Relaxed crystal structures

InSnTe3 (R-3), relaxed in r2SCAN+rVV10:
{"group": "R-3", "cell": {"a": 7.33, "c": 21.824}, "sites": [["In", "6c", 0, 0, 0.3342], ["Sn", "6c", 0, 0, 0.063], ["Te", "18f", -0.0036, 0.3666, 0.0884]]}
